Relaxed structures from a DFT study of interstitial W at the 90° Shockley partial in Si (Fd-3m)

They can include metastable forms and reference structures, such as a clean host or a free molecule. Learned potentials proposed many of the starting structures, and made any amorphous part.

The defect in the dipole's cell (Si576W), relaxed in r2SCAN:
577
Lattice="18.8602 -18.9094 0.0129 21.0645 18.9094 -0.0214 0 0 15.3992" pbc="T T T"
Si 19.637 -16.15 0.016
Si 21.825 -15.348 0.018
Si 15.067 -12.999 0.009
Si 21.736 -12.991 0.013
Si 17.289 -12.203 0.014
Si 23.92 -12.162 0.012
Si 10.546 -9.87 0.012
Si 17.262 -9.839 0.011
Si 23.898 -9.821 0.009
Si 19.488 -9.054 0.011
Si 19.522 -6.694 0.011
Si 26.13 -6.705 0.002
Si 28.341 -5.95 0.025
Si 8.259 -5.884 0.008
Si 15.072 -5.898 0.005
Si 21.751 -5.905 0.008
Si 28.395 -3.615 0.03
Si 15.173 -3.531 0.005
Si 21.856 -3.549 0.007
Si 3.677 -2.756 0.019
Si 17.449 -2.758 0.006
Si 24.096 -2.774 -0.002
Si 17.749 -0.408 0.015
Si 1.077 0.397 0.028
Si 19.99 0.399 -0.002
Si 20.264 2.749 0.007
Si 26.956 2.738 0.002
Si 34.016 2.697 0.002
Si 7.338 2.79 0.002
Si 13.743 2.893 0.018
Si 22.513 3.547 0.007
Si 29.339 3.456 0.04
Si 36.222 3.548 -0.006
Si 15.954 3.602 0.008
Si 29.349 5.846 0.02
Si 16.015 5.937 0.01
Si 22.615 5.905 0.005
Si 31.61 6.634 -0.004
Si 18.224 6.711 0.004
Si 24.858 6.681 0.01
Si 24.89 9.047 0.003
Si 11.641 9.064 -0.008
Si 18.246 9.057 0.005
Si 13.848 9.822 0.024
Si 27.126 9.828 0.01
Si 20.453 9.851 -0.001
Si 20.419 12.206 -0.004
Si 27.102 12.205 -0.001
Si 16.016 12.945 -0.008
Si 22.628 12.997 -0.006
Si 22.533 15.355 -0.008
Si 18.096 16.133 -0.009
Si 3.344 -0.397 0.08
Si 7.628 0.428 0.072
Si 13.825 12.155 0.055
Si 30.604 -2.922 0.163
Si 13.351 0.611 0.265
Si 31.061 -0.709 0.735
Si 11.137 0.615 1.256
Si 33.294 -0.575 1.672
Si 11.722 -3.425 1.806
Si 10.577 2.866 1.761
Si 16.318 -16.147 1.936
Si 18.519 -15.346 1.941
Si 18.419 -12.989 1.937
Si 25.022 -12.959 1.923
Si 13.902 -12.251 1.935
Si 20.627 -12.199 1.936
Si 13.896 -9.86 1.928
Si 20.596 -9.844 1.933
Si 27.186 -9.819 1.909
Si 16.136 -9.06 1.938
Si 29.404 -9.096 1.931
Si 9.431 -9.043 1.94
Si 22.804 -9.045 1.935
Si 29.403 -6.776 1.941
Si 16.172 -6.685 1.941
Si 22.834 -6.696 1.934
Si 9.436 -6.637 1.928
Si 18.42 -5.906 1.938
Si 25.049 -5.919 1.927
Si 11.688 -5.825 1.868
Si 25.14 -3.57 1.93
Si 4.832 -3.533 1.947
Si 18.528 -3.543 1.941
Si 33.735 -2.869 1.93
Si 20.782 -2.751 1.932
Si 27.355 -2.813 1.939
Si 14.061 -2.702 1.909
Si 27.614 -0.471 1.903
Si 21.059 -0.399 1.917
Si 23.334 0.4 1.879
Si 37.704 0.403 1.91
Si 4.072 2.761 1.934
Si 16.969 2.752 1.936
Si 23.614 2.752 1.929
Si 32.768 3.394 1.914
Si 19.194 3.546 1.934
Si 6.224 3.608 1.905
Si 12.711 3.729 1.923
Si 32.73 5.803 1.917
Si 19.295 5.901 1.93
Si 25.975 5.882 1.935
Si 12.733 6.036 1.932
Si 14.949 6.734 1.934
Si 21.518 6.7 1.929
Si 8.34 6.767 1.863
Si 28.265 9.031 1.934
Si 14.953 9.061 1.944
Si 21.553 9.059 1.926
Si 17.151 9.848 1.93
Si 23.778 9.849 1.925
Si 17.115 12.191 1.927
Si 23.753 12.214 1.922
Si 19.306 12.989 1.922
Si 25.977 13.01 1.924
Si 19.208 15.34 1.914
Si 21.393 16.145 1.915
Si 21.076 18.503 1.923
Si 31.601 -6.025 2.027
Si 7.057 -2.706 1.956
Si 14.533 -0.374 2.01
Si 4.474 0.415 2
Si 16.753 0.398 1.962
Si 30.476 2.589 1.994
Si 25.895 3.512 1.954
Si 28.238 6.629 1.964
Si 31.581 -3.704 2.104
Si 6.788 -0.339 2.107
Si 29.852 0.265 2.391
Si 11.237 -0.342 3.465
Si 34.26 0.341 3.677
Si 9.466 3.682 3.696
Si 26.089 -9.071 3.842
Si 12.777 -9.033 3.845
Si 12.794 -6.632 3.824
Si 10.662 -2.649 3.754
Si 24.33 -0.406 3.824
Si 36.568 -0.414 3.781
Si 1.096 0.405 3.846
Si 26.558 0.368 3.803
Si 33.995 2.704 3.827
Si 13.685 2.782 3.829
Si 36.215 3.533 3.835
Si 9.447 6.007 3.766
Si 31.611 6.63 3.847
Si 18.236 9.038 3.85
Si 24.905 9.069 3.849
Si 20.411 12.195 3.847
Si 27.145 12.255 3.844
Si 22.618 12.988 3.845
Si 22.517 15.344 3.839
Si 18.106 16.148 3.837
Si 19.642 -16.146 3.868
Si 21.829 -15.343 3.87
Si 15.066 -13.01 3.857
Si 21.731 -12.992 3.863
Si 17.289 -12.213 3.861
Si 23.924 -12.195 3.858
Si 10.548 -9.874 3.859
Si 23.889 -9.852 3.857
Si 17.264 -9.848 3.859
Si 19.489 -9.06 3.859
Si 19.525 -6.7 3.858
Si 26.093 -6.743 3.854
Si 28.306 -6.034 3.858
Si 15.058 -5.871 3.864
Si 21.75 -5.905 3.858
Si 8.323 -5.803 3.862
Si 28.32 -3.724 3.87
Si 34.812 -3.602 3.874
Si 15.133 -3.494 3.87
Si 21.858 -3.549 3.855
Si 8.311 -3.387 3.854
Si 3.653 -2.764 3.862
Si 24.086 -2.76 3.852
Si 17.429 -2.744 3.868
Si 3.329 -0.404 3.87
Si 17.73 -0.395 3.922
Si 13.435 0.424 3.904
Si 20.002 0.397 3.875
Si 20.267 2.749 3.859
Si 27.001 2.696 3.878
Si 7.291 2.892 3.858
Si 29.343 3.38 3.923
Si 15.903 3.548 3.857
Si 22.513 3.545 3.851
Si 29.366 5.794 3.891
Si 15.993 5.899 3.857
Si 22.622 5.908 3.85
Si 18.206 6.687 3.853
Si 24.865 6.696 3.853
Si 11.64 6.771 3.854
Si 11.637 9.09 3.862
Si 13.858 9.804 3.879
Si 20.443 9.839 3.851
Si 27.148 9.863 3.85
Si 13.847 12.124 3.91
Si 16.017 12.961 3.859
Si 30.452 -2.86 4.018
Si 7.699 0.602 4.125
Si 29.865 -0.626 4.613
Si 9.905 0.606 5.125
Si 27.68 -0.616 5.597
Si 10.443 2.85 5.629
Si 11.714 -3.434 5.74
Si 33.431 -0.43 5.705
Si 37.692 0.396 5.707
Si 8.354 6.747 5.716
Si 21.097 18.511 5.744
Si 16.3 -16.154 5.787
Si 18.506 -15.357 5.793
Si 18.411 -12.998 5.79
Si 25.02 -12.945 5.798
Si 13.941 -12.206 5.781
Si 20.62 -12.209 5.79
Si 20.587 -9.853 5.788
Si 13.916 -9.83 5.769
Si 27.193 -9.829 5.763
Si 22.794 -9.061 5.782
Si 29.397 -9.064 5.796
Si 9.43 -9.048 5.784
Si 16.152 -9.047 5.782
Si 16.184 -6.68 5.779
Si 22.817 -6.716 5.785
Si 29.395 -6.741 5.805
Si 9.435 -6.646 5.783
Si 31.602 -6.009 5.834
Si 18.43 -5.905 5.783
Si 25.026 -5.947 5.78
Si 11.683 -5.832 5.763
Si 25.085 -3.612 5.788
Si 4.815 -3.548 5.779
Si 18.54 -3.547 5.782
Si 27.29 -2.902 5.783
Si 20.791 -2.751 5.783
Si 33.7 -2.795 5.78
Si 7.026 -2.708 5.771
Si 14.024 -2.696 5.82
Si 21.077 -0.401 5.789
Si 4.31 0.407 5.825
Si 23.316 0.404 5.768
Si 16.954 2.747 5.787
Si 4.074 2.772 5.784
Si 23.603 2.754 5.777
Si 19.186 3.538 5.781
Si 25.879 3.526 5.778
Si 32.859 3.51 5.778
Si 6.231 3.629 5.802
Si 12.656 3.582 5.756
Si 12.7 5.928 5.765
Si 19.292 5.898 5.779
Si 25.973 5.894 5.776
Si 32.785 5.882 5.77
Si 14.917 6.683 5.783
Si 21.518 6.691 5.776
Si 28.233 6.653 5.787
Si 14.941 9.019 5.795
Si 28.26 9.043 5.774
Si 21.552 9.052 5.774
Si 17.143 9.816 5.775
Si 23.775 9.842 5.773
Si 17.121 12.16 5.768
Si 23.746 12.206 5.769
Si 19.305 12.988 5.77
Si 25.969 12.998 5.767
Si 19.216 15.346 5.763
Si 21.402 16.149 5.765
Si 31.575 -3.685 5.877
Si 6.522 -0.374 5.885
Si 14.276 -0.336 5.949
Si 16.603 0.404 5.851
Si 30.637 2.676 5.861
Si 31.261 0.379 6.154
Si 9.812 -0.374 7.311
Si 10.409 -2.682 7.596
Si 26.743 0.342 7.588
Si 34.509 0.368 7.613
Si 9.463 3.674 7.589
Si 9.439 5.997 7.643
Si 19.634 -16.15 7.722
Si 21.823 -15.349 7.721
Si 15.069 -12.997 7.713
Si 21.735 -12.991 7.715
Si 17.291 -12.202 7.716
Si 23.92 -12.162 7.714
Si 10.55 -9.863 7.712
Si 17.263 -9.837 7.713
Si 23.898 -9.82 7.711
Si 12.786 -9.051 7.696
Si 19.488 -9.052 7.713
Si 26.105 -9.038 7.689
Si 12.818 -6.666 7.675
Si 19.523 -6.691 7.714
Si 26.128 -6.698 7.705
Si 8.259 -5.884 7.707
Si 15.075 -5.895 7.707
Si 21.75 -5.901 7.712
Si 28.34 -5.932 7.729
Si 28.385 -3.587 7.74
Si 34.813 -3.636 7.676
Si 8.185 -3.51 7.697
Si 15.177 -3.529 7.707
Si 21.858 -3.541 7.715
Si 3.676 -2.756 7.72
Si 17.454 -2.756 7.71
Si 24.091 -2.75 7.711
Si 17.76 -0.407 7.72
Si 24.441 -0.406 7.652
Si 36.719 -0.41 7.666
Si 1.067 0.396 7.737
Si 20.006 0.396 7.707
Si 20.264 2.747 7.707
Si 27.017 2.701 7.67
Si 34.011 2.705 7.71
Si 7.337 2.79 7.702
Si 13.743 2.892 7.718
Si 29.327 3.443 7.714
Si 22.512 3.543 7.704
Si 36.22 3.548 7.703
Si 15.953 3.601 7.709
Si 29.358 5.837 7.704
Si 16.015 5.935 7.71
Si 22.617 5.903 7.702
Si 31.608 6.645 7.692
Si 11.642 6.743 7.685
Si 18.223 6.711 7.704
Si 24.86 6.682 7.702
Si 24.89 9.048 7.699
Si 11.639 9.067 7.695
Si 18.246 9.058 7.705
Si 13.852 9.808 7.715
Si 27.126 9.831 7.7
Si 20.453 9.852 7.699
Si 13.834 12.135 7.737
Si 20.419 12.208 7.697
Si 27.102 12.206 7.694
Si 16.021 12.938 7.685
Si 22.627 12.999 7.696
Si 22.531 15.357 7.694
Si 18.106 16.135 7.684
Si 30.602 -2.871 7.836
Si 3.337 -0.397 7.785
Si 7.627 0.427 7.773
Si 13.353 0.61 7.964
Si 31.163 -0.627 8.291
Si 11.137 0.614 8.954
Si 33.327 -0.614 9.372
Si 11.723 -3.424 9.506
Si 10.578 2.865 9.46
Si 16.309 -16.149 9.646
Si 18.513 -15.347 9.647
Si 18.418 -12.99 9.64
Si 25.022 -12.959 9.625
Si 13.895 -12.254 9.636
Si 20.626 -12.198 9.638
Si 13.894 -9.862 9.629
Si 20.598 -9.841 9.635
Si 27.185 -9.818 9.61
Si 16.134 -9.062 9.64
Si 29.399 -9.087 9.633
Si 9.43 -9.04 9.639
Si 22.807 -9.039 9.637
Si 29.395 -6.764 9.646
Si 16.172 -6.685 9.643
Si 22.84 -6.688 9.636
Si 9.436 -6.636 9.628
Si 18.421 -5.905 9.642
Si 25.055 -5.902 9.631
Si 11.689 -5.824 9.568
Si 4.831 -3.535 9.647
Si 18.532 -3.541 9.647
Si 25.153 -3.548 9.637
Si 33.759 -2.902 9.619
Si 14.062 -2.701 9.609
Si 20.787 -2.748 9.642
Si 21.079 -0.398 9.634
Si 27.602 -0.41 9.626
Si 23.361 0.393 9.6
Si 37.678 0.398 9.631
Si 23.62 2.746 9.62
Si 4.073 2.761 9.635
Si 16.969 2.753 9.637
Si 32.728 3.389 9.625
Si 19.194 3.546 9.633
Si 25.904 3.504 9.611
Si 6.225 3.608 9.606
Si 12.711 3.728 9.622
Si 32.719 5.803 9.615
Si 19.296 5.902 9.629
Si 25.982 5.878 9.618
Si 12.733 6.035 9.631
Si 28.24 6.648 9.638
Si 14.949 6.734 9.634
Si 21.52 6.699 9.626
Si 8.34 6.768 9.564
Si 28.262 9.041 9.625
Si 14.954 9.06 9.643
Si 21.554 9.059 9.625
Si 17.15 9.849 9.63
Si 23.779 9.847 9.624
Si 17.113 12.192 9.628
Si 23.753 12.212 9.622
Si 19.305 12.991 9.623
Si 25.978 13.007 9.622
Si 19.204 15.342 9.616
Si 21.389 16.145 9.618
Si 21.06 18.502 9.636
Si 31.605 -6.053 9.697
Si 31.606 -3.743 9.735
Si 27.368 -2.769 9.67
Si 7.056 -2.707 9.656
Si 14.536 -0.374 9.71
Si 4.473 0.414 9.702
Si 16.756 0.399 9.663
Si 30.379 2.668 9.693
Si 6.788 -0.34 9.807
Si 29.818 0.362 9.865
Si 11.237 -0.342 11.164
Si 34.181 0.316 11.424
Si 9.467 3.681 11.395
Si 26.092 -9.062 11.543
Si 12.775 -9.033 11.545
Si 12.794 -6.632 11.524
Si 10.661 -2.649 11.454
Si 36.521 -0.422 11.506
Si 1.093 0.404 11.549
Si 33.954 2.687 11.536
Si 13.686 2.782 11.528
Si 22.52 3.544 11.544
Si 36.186 3.522 11.539
Si 22.625 5.908 11.547
Si 9.448 6.005 11.464
Si 31.603 6.633 11.547
Si 24.871 6.688 11.544
Si 24.907 9.063 11.545
Si 27.148 9.861 11.549
Si 20.41 12.195 11.547
Si 27.145 12.253 11.544
Si 22.617 12.986 11.545
Si 22.514 15.342 11.541
Si 18.099 16.146 11.541
Si 19.644 -16.146 11.568
Si 21.83 -15.341 11.57
Si 15.054 -13.02 11.557
Si 21.734 -12.99 11.563
Si 17.28 -12.218 11.562
Si 23.926 -12.19 11.559
Si 10.547 -9.872 11.56
Si 17.262 -9.851 11.56
Si 23.894 -9.845 11.558
Si 19.489 -9.059 11.56
Si 19.531 -6.698 11.56
Si 26.101 -6.732 11.555
Si 28.305 -6 11.569
Si 15.056 -5.871 11.564
Si 21.758 -5.897 11.561
Si 8.322 -5.804 11.562
Si 28.338 -3.68 11.594
Si 34.808 -3.608 11.584
Si 15.132 -3.494 11.571
Si 21.877 -3.541 11.562
Si 8.311 -3.388 11.553
Si 3.651 -2.767 11.563
Si 17.426 -2.744 11.569
Si 24.11 -2.743 11.567
Si 3.327 -0.407 11.571
Si 17.73 -0.395 11.625
Si 24.388 -0.392 11.556
Si 13.435 0.424 11.602
Si 20.002 0.397 11.577
Si 26.635 0.384 11.611
Si 20.271 2.749 11.556
Si 26.979 2.721 11.562
Si 7.293 2.891 11.557
Si 29.284 3.462 11.622
Si 15.904 3.551 11.558
Si 29.346 5.845 11.583
Si 15.993 5.903 11.559
Si 18.207 6.688 11.553
Si 11.641 6.77 11.552
Si 18.235 9.039 11.551
Si 11.637 9.089 11.559
Si 13.857 9.807 11.576
Si 20.443 9.839 11.551
Si 13.842 12.127 11.604
Si 16.015 12.958 11.564
Si 30.521 -2.933 11.651
Si 7.702 0.601 11.823
Si 30.059 -0.668 11.949
Si 9.907 0.606 12.824
Si 28.071 -0.436 13.332
Si 10.444 2.85 13.328
Si 11.712 -3.435 13.439
Si 37.679 0.392 13.409
Si 8.355 6.746 13.414
Si 21.089 18.509 13.444
Si 16.296 -16.156 13.481
Si 18.505 -15.355 13.489
Si 18.413 -12.995 13.488
Si 25.021 -12.945 13.496
Si 13.915 -12.233 13.48
Si 20.624 -12.201 13.488
Si 13.903 -9.849 13.468
Si 20.597 -9.842 13.486
Si 27.194 -9.831 13.46
Si 16.142 -9.059 13.481
Si 29.398 -9.067 13.492
Si 9.429 -9.049 13.485
Si 22.808 -9.041 13.481
Si 16.179 -6.688 13.478
Si 22.847 -6.687 13.485
Si 29.396 -6.746 13.499
Si 9.434 -6.646 13.484
Si 31.602 -6.012 13.535
Si 18.426 -5.91 13.482
Si 25.064 -5.897 13.48
Si 11.682 -5.832 13.462
Si 4.816 -3.551 13.479
Si 18.537 -3.55 13.48
Si 25.183 -3.545 13.485
Si 20.789 -2.753 13.48
Si 33.695 -2.787 13.492
Si 7.026 -2.709 13.47
Si 14.021 -2.696 13.519
Si 27.395 -2.732 13.515
Si 21.075 -0.403 13.492
Si 33.313 -0.432 13.487
Si 4.315 0.407 13.521
Si 16.596 0.406 13.548
Si 23.315 0.409 13.46
Si 30.521 2.644 13.496
Si 16.956 2.748 13.486
Si 4.076 2.772 13.482
Si 23.601 2.76 13.477
Si 32.794 3.442 13.495
Si 19.19 3.54 13.478
Si 25.87 3.529 13.468
Si 6.233 3.629 13.5
Si 12.658 3.583 13.455
Si 32.751 5.835 13.469
Si 12.701 5.928 13.463
Si 19.294 5.899 13.477
Si 25.965 5.894 13.481
Si 14.915 6.691 13.485
Si 21.521 6.691 13.473
Si 28.22 6.662 13.49
Si 14.936 9.03 13.499
Si 28.257 9.05 13.482
Si 21.553 9.051 13.473
Si 17.141 9.818 13.477
Si 23.778 9.836 13.472
Si 17.116 12.161 13.475
Si 23.748 12.201 13.468
Si 19.301 12.988 13.471
Si 25.97 12.994 13.468
Si 19.208 15.345 13.467
Si 21.397 16.147 13.467
Si 31.582 -3.692 13.578
Si 6.525 -0.374 13.583
Si 14.271 -0.335 13.648
Si 31.023 0.319 13.799
Si 9.813 -0.374 15.01
Si 10.409 -2.682 15.296
Si 24.422 -0.433 15.337
Si 34.491 0.368 15.32
Si 9.463 3.675 15.288
Si 9.44 5.998 15.342
Si 12.783 -9.057 15.395
Si 26.105 -9.042 15.385
Si 12.815 -6.67 15.373
Si 34.797 -3.627 15.391
Si 8.185 -3.51 15.397
Si 36.704 -0.415 15.366
Si 26.68 0.412 15.361
W 29.149 1.003 15.378
Si 11.644 6.741 15.383
